Relaxed structures from a DFT study of the reaction O-HfCl3* + glycol → O-HfCl2(OCH2CH2OH)* + HCl (co-reactant's ligand exchange; following O-H* + HfCl4 → O-HfCl3* + HCl; the grafted Hf is bonded to one O and one OH of the surface) on α-cristobalite SiO2(101) with 4.9 single silanols per nm²

They can include metastable forms and reference structures, such as a clean host or a free molecule. Learned potentials proposed many of the starting structures, and made any amorphous part.

A slab (C2Cl2H20HfO66Si32), relaxed in r2SCAN+rVV10 with the first 40 atoms held:
123
Lattice="12.8567 0 0 -2.0524 12.6918 0 0 0 25" pbc="T T F"
H 7.08 2.814 6
H 3.353 5.987 6
H -0.375 9.16 6
H 8.755 12.333 6
H 1.73 0.184 6.474
H 10.859 3.357 6.474
H 7.132 6.53 6.474
H 3.405 9.703 6.474
O 5.86 1.102 7.332
O 2.133 4.275 7.332
O 11.262 7.448 7.332
O 7.535 10.621 7.332
Si 6.589 2.542 7.355
Si 2.862 5.715 7.355
Si -0.866 8.888 7.355
Si 8.264 12.061 7.355
Si 2.254 0.295 7.843
O 9.267 0.518 7.774
Si 11.383 3.467 7.843
O 5.539 3.691 7.774
Si 7.656 6.64 7.843
O 1.812 6.864 7.774
Si 3.929 9.813 7.843
O 10.941 10.037 7.774
O 0 2.816 7.898
O 9.129 5.989 7.898
O 5.402 9.162 7.898
O 1.675 12.335 7.898
Si 5.232 0.017 8.345
O 2.383 1.84 8.29
Si 1.505 3.19 8.345
O 11.512 5.013 8.29
Si 10.634 6.363 8.345
O 7.785 8.186 8.29
Si 6.907 9.536 8.345
O 4.058 11.358 8.29
O 7.806 2.577 8.414
O 4.078 5.75 8.414
O 0.351 8.923 8.414
O 9.481 12.096 8.414
Si 1.645 8.062 8.845
Si 9.107 1.721 8.854
O 10.408 2.676 8.863
Si 5.378 4.892 8.854
O 6.679 5.849 8.863
O 2.951 9.016 8.867
Si 10.784 11.238 8.851
O -0.774 12.196 8.863
O 5.243 0.655 9.832
O 1.535 3.845 9.814
O 10.646 7.02 9.82
O 6.92 10.146 9.838
O 1.399 7.455 10.318
O 8.937 1.158 10.361
O 5.196 4.315 10.351
O 10.622 10.66 10.351
O 0.11 2.158 11.221
O 9.222 5.345 11.234
Si 4.596 0.419 11.291
Si 0.875 3.585 11.256
Si 10.005 6.76 11.273
Si 6.287 9.933 11.303
O 1.781 11.682 11.271
O 5.467 8.545 11.359
O -0.161 4.773 11.596
O 5.299 11.173 11.622
O 3.59 1.619 11.668
O 8.982 7.954 11.654
Si 1.938 7.629 11.829
Si 9.446 1.379 11.886
Si 5.691 4.533 11.88
Si -1.729 10.875 11.877
O 3.405 6.983 11.969
O 10.911 0.755 12.125
O 7.161 3.909 12.104
O -0.265 10.241 12.125
O 5.817 6.099 12.25
O 2.102 9.195 12.195
O -1.61 12.44 12.246
O 9.554 2.942 12.269
O 5.777 0.428 12.406
Si 12.463 1.123 12.368
O 2.038 3.616 12.372
Si 8.698 4.308 12.372
O 11.178 6.778 12.383
Si 4.903 7.422 12.394
O 7.48 9.982 12.395
Si 1.293 10.584 12.361
Si -0.375 5.895 12.748
Si 5.075 12.313 12.742
O 8.396 0.603 12.85
Si 3.361 2.783 12.786
O 4.647 3.759 12.841
O 0.912 6.874 12.827
Si 8.804 9.12 12.76
O 10.071 10.111 12.83
O -0.169 1.808 13.827
O 8.878 5.009 13.831
O 1.656 11.163 13.825
O 5.037 7.922 13.918
H 0.722 1.741 14.2
O 2.982 2.163 14.231
H 9.774 5.003 14.194
O -0.734 5.183 14.164
O 8.552 8.499 14.248
O 4.774 11.574 14.185
H -0.349 4.318 14.342
H 8.438 7.544 14.316
H 4.432 8.519 14.391
H 5.49 10.984 14.608
H 3.683 1.829 14.814
H 7.188 9.649 14.963
Hf 2.813 11.337 15.353
O 6.511 10.144 15.458
O 3.766 9.663 15.739
Cl 5.364 0.93 15.931
H 6.015 8.244 16.122
C 6.027 9.273 16.489
C 4.631 9.698 16.868
Cl 1.275 11.07 17.114
H 4.672 10.718 17.294
H 6.679 9.339 17.366
H 4.241 9.042 17.653
